Relaxed surfaces of YAl3 (P63/mmc)

Miller indices refer to the conventional cell with roughly a = 6.3 Å, c = 4.6 Å. A slab's termination, or an adsorbate's site, needn't be the most stable one. Unless it was free, the lattice is the bulk crystal's, which may come from another functional.

A (0001) slab (18 Al and 6 Y atoms), relaxed in r2SCAN:
24
Lattice="6.2868 0 0 -3.1434 5.4446 0 0 0 26.7719" pbc="T T F"
Al 1.413 0.816 7.595
Al 4.874 0.816 7.595
Al 3.143 3.813 7.595
Y 0 3.63 7.718
Al 0 1.567 9.917
Al -1.786 4.661 9.917
Al 1.786 4.661 9.917
Y 3.143 1.815 9.961
Al 1.36 0.785 12.236
Al 4.927 0.785 12.236
Y 0 3.63 12.203
Al 3.143 3.875 12.236
Al 0 1.57 14.536
Al -1.784 4.66 14.536
Al 1.784 4.66 14.536
Y 3.143 1.815 14.569
Y 0 3.63 16.811
Al 1.357 0.784 16.855
Al 4.929 0.784 16.855
Al 3.143 3.877 16.855
Y 3.143 1.815 19.054
Al 0 1.632 19.177
Al -1.73 4.629 19.177
Al 1.73 4.629 19.177

A (0001) slab with Al2 beyond the crystal's formula (32 Al and 10 Y atoms), relaxed in r2SCAN:
42
Lattice="6.2868 0 0 0 10.8891 0 0 0 29.0663" pbc="T T F"
Al 3.076 5.408 7.899
Al 1.599 4.619 9.95
Al 3.075 7.118 9.929
Al 6.219 1.705 9.976
Y 3.075 1.888 10.027
Al 4.551 4.619 9.951
Y 6.218 7.271 9.971
Al 1.335 10.133 9.96
Al 4.816 10.133 9.959
Al 1.715 6.274 12.241
Al 4.435 6.274 12.242
Y 3.075 9.102 12.246
Al 6.219 9.333 12.244
Al 1.307 0.822 12.254
Al 4.844 0.822 12.254
Y 6.218 3.671 12.308
Al 3.075 3.929 12.251
Al 6.219 1.598 14.533
Y 3.075 1.861 14.533
Al 1.712 4.708 14.533
Al 4.439 4.708 14.533
Al 3.075 7.081 14.533
Y 6.219 7.291 14.533
Al 1.317 10.117 14.533
Al 4.834 10.118 14.533
Al 1.307 0.822 16.813
Al 4.844 0.822 16.813
Y 6.218 3.671 16.759
Al 3.075 3.929 16.815
Al 1.715 6.274 16.825
Al 4.435 6.274 16.825
Y 3.075 9.102 16.82
Al 6.219 9.333 16.822
Y 3.075 1.888 19.04
Al 6.219 1.705 19.091
Al 1.599 4.619 19.116
Al 4.551 4.619 19.115
Al 3.075 7.118 19.137
Y 6.218 7.271 19.095
Al 1.335 10.133 19.107
Al 4.816 10.133 19.107
Al 3.076 5.408 21.167

A (0001) slab with Al8 beyond the crystal's formula (32 Al and 8 Y atoms), relaxed in r2SCAN:
40
Lattice="6.2868 0 0 0 10.8891 0 0 0 24.4776" pbc="T T F"
Al 1.389 0.486 7.634
Al 4.898 0.486 7.634
Al 3.143 4.327 7.635
Y 0 3.608 7.721
Al 1.489 6.529 7.655
Al 4.798 6.529 7.655
Al 0 8.958 7.74
Al 3.143 9.036 7.778
Y 3.143 1.919 9.707
Al 3.143 7.129 9.842
Al 0 1.507 9.937
Al 1.747 4.716 9.94
Al 4.54 4.716 9.94
Al 1.444 9.989 9.934
Al 4.843 9.989 9.934
Y 0 7.236 10.262
Al 1.49 0.864 12.239
Al 4.797 0.864 12.239
Y 0 3.628 12.239
Al 3.143 3.744 12.239
Al 1.855 6.143 12.239
Al 4.432 6.143 12.239
Y 3.143 9.015 12.239
Al 0 9.467 12.239
Y 0 7.236 14.215
Al 0 1.507 14.54
Al 1.747 4.716 14.537
Al 4.54 4.716 14.537
Al 1.444 9.989 14.543
Al 4.843 9.989 14.543
Al 3.143 7.129 14.635
Y 3.143 1.919 14.77
Al 0 8.958 16.737
Al 3.143 9.036 16.7
Al 1.389 0.486 16.844
Al 4.898 0.486 16.844
Y 0 3.608 16.757
Al 3.143 4.327 16.843
Al 1.489 6.529 16.823
Al 4.798 6.529 16.823

A (0001) slab with Al8 beyond the crystal's formula (32 Al and 8 Y atoms), relaxed in r2SCAN:
40
Lattice="6.2868 0 0 0 10.8891 0 0 0 29.0663" pbc="T T F"
Al 3.061 8.706 8.806
Al 3.063 6.376 9.804
Y 6.206 7.248 9.913
Al 1.305 4.418 10.024
Al 4.82 4.418 10.024
Al 1.27 10.153 9.951
Al 4.852 10.152 9.951
Al 6.204 1.619 10.161
Al 3.062 3.58 12.08
Al 1.507 0.776 12.179
Al 4.616 0.776 12.179
Al 1.673 6.058 12.234
Al 4.452 6.058 12.234
Al 6.205 9.238 12.224
Y 3.061 8.883 12.275
Y 6.206 3.474 12.504
Al 6.205 1.316 14.533
Y 3.061 1.725 14.533
Al 1.767 4.568 14.533
Al 4.357 4.568 14.533
Al 3.062 6.873 14.533
Y 6.206 7.14 14.533
Al 1.293 9.965 14.533
Al 4.829 9.965 14.533
Y 6.206 3.474 16.562
Al 1.673 6.058 16.832
Al 4.452 6.058 16.832
Y 3.061 8.883 16.792
Al 6.205 9.238 16.843
Al 1.507 0.776 16.887
Al 4.616 0.776 16.887
Al 3.062 3.58 16.987
Al 6.204 1.619 18.905
Al 1.305 4.418 19.042
Al 4.82 4.418 19.043
Al 1.27 10.153 19.116
Al 4.852 10.152 19.116
Y 6.206 7.248 19.154
Al 3.063 6.376 19.263
Al 3.061 8.706 20.26

A (0001) slab with Al20 beyond the crystal's formula (44 Al and 8 Y atoms), relaxed in r2SCAN:
52
Lattice="6.2868 0 0 0 10.8891 0 0 0 31.3607" pbc="T T F"
Al 4.796 3.194 9.738
Al 4.471 7.129 9.655
Al 1.813 7.406 9.652
Al 1.524 0.447 9.753
Al 5.05 0.694 9.835
Al 1.23 2.944 9.809
Al 2.909 4.968 9.931
Al 0.107 5.306 9.884
Al 6.184 9.223 9.87
Al 3.39 9.538 10.059
Al 0.004 1.826 12.122
Al 3.125 7.156 12.11
Y 3.148 1.818 12.23
Al 1.528 4.527 12.234
Al 4.698 4.566 12.16
Al 1.491 10.01 12.174
Y 6.274 7.271 12.342
Al 4.896 10.095 12.257
Al 1.335 0.794 14.472
Al 4.944 0.808 14.505
Al 3.134 3.878 14.471
Al 1.8 6.194 14.498
Al 4.466 6.192 14.5
Al 0.005 9.368 14.533
Y 3.145 9.077 14.628
Y 6.267 3.625 14.667
Y 3.123 1.821 16.696
Y 0.001 7.257 16.728
Al 3.148 6.967 16.827
Al 6.278 1.567 16.89
Al 1.801 4.639 16.858
Al 4.478 4.653 16.89
Al 1.323 10.143 16.859
Al 4.943 10.14 16.861
Y 3.131 9.064 19.016
Al 4.673 0.916 19.128
Y 0.004 3.627 19.131
Al 1.742 6.248 19.107
Al 1.552 0.876 19.202
Al 3.147 3.621 19.238
Al 4.642 6.332 19.189
Al 6.269 9.168 19.245
Al 0.249 6.79 21.327
Al 6.049 0.476 21.435
Al 3.251 0.139 21.475
Al 1.911 4.747 21.525
Al 3.039 7.11 21.488
Al 1.65 2.249 21.624
Al 4.371 2.5 21.552
Al 4.665 4.997 21.605
Al 4.957 8.926 21.699
Al 1.327 9.206 21.696

A (0001) slab with AlY beyond the crystal's formula (28 Al and 10 Y atoms), relaxed in r2SCAN:
38
Lattice="6.2868 0 0 0 10.8891 0 0 0 24.4776" pbc="T T F"
Al 6.237 2.206 7.566
Al 1.465 4.453 7.648
Al 4.713 4.454 7.648
Al 3.082 6.663 7.621
Y 6.218 7.205 7.704
Y 3.104 1.79 7.848
Al 6.015 10.448 7.841
Y 3.105 9.068 9.573
Al 1.271 0.728 9.935
Al 3.081 3.929 9.915
Al 4.853 0.743 10.004
Al 1.698 6.263 9.955
Al 4.465 6.255 9.955
Al 6.24 9.206 10.092
Y 6.226 3.615 10.281
Al 6.237 1.323 12.239
Y 3.07 1.853 12.239
Al 1.783 4.805 12.239
Al 4.376 4.803 12.239
Y 6.221 7.183 12.239
Al 3.083 7.295 12.239
Al 1.547 9.906 12.239
Al 4.613 9.901 12.239
Y 6.226 3.615 14.196
Al 6.24 9.206 14.385
Al 1.271 0.728 14.543
Al 4.853 0.743 14.473
Al 1.698 6.263 14.523
Al 4.465 6.255 14.522
Al 3.081 3.929 14.563
Y 3.105 9.068 14.905
Y 3.104 1.79 16.629
Al 6.015 10.448 16.636
Al 1.465 4.453 16.829
Al 4.713 4.454 16.83
Y 6.218 7.205 16.773
Al 6.237 2.206 16.912
Al 3.082 6.663 16.857

A (0001) slab with Al6 beyond the crystal's formula (30 Al and 8 Y atoms), relaxed in r2SCAN:
38
Lattice="6.2868 0 0 0 10.8891 0 0 0 24.4776" pbc="T T F"
Al 0 1.592 7.657
Al 1.435 10.123 7.74
Al 4.852 10.123 7.74
Al 1.766 4.635 7.786
Al 4.521 4.635 7.786
Y 3.143 1.84 7.851
Al 3.143 7.033 7.862
Al 0 9.118 9.828
Al 1.554 6.349 9.879
Al 4.732 6.349 9.879
Al 1.367 0.731 9.998
Al 4.92 0.731 9.998
Al 3.143 3.931 10.028
Y 3.143 9.097 10.022
Y 0 3.575 10.053
Al 0 1.498 12.239
Y 3.143 1.803 12.239
Al 1.771 4.727 12.239
Al 4.515 4.727 12.239
Al 3.143 7.023 12.239
Y 0 7.283 12.239
Al 1.339 10.048 12.239
Al 4.948 10.048 12.239
Y 0 3.575 14.425
Al 3.143 3.931 14.449
Al 1.367 0.731 14.479
Al 4.92 0.731 14.479
Y 3.143 9.097 14.456
Al 1.554 6.349 14.598
Al 4.732 6.349 14.598
Al 0 9.118 14.649
Y 3.143 1.84 16.627
Al 3.143 7.033 16.616
Al 1.766 4.635 16.691
Al 4.521 4.635 16.691
Al 1.435 10.123 16.738
Al 4.852 10.123 16.738
Al 0 1.592 16.821
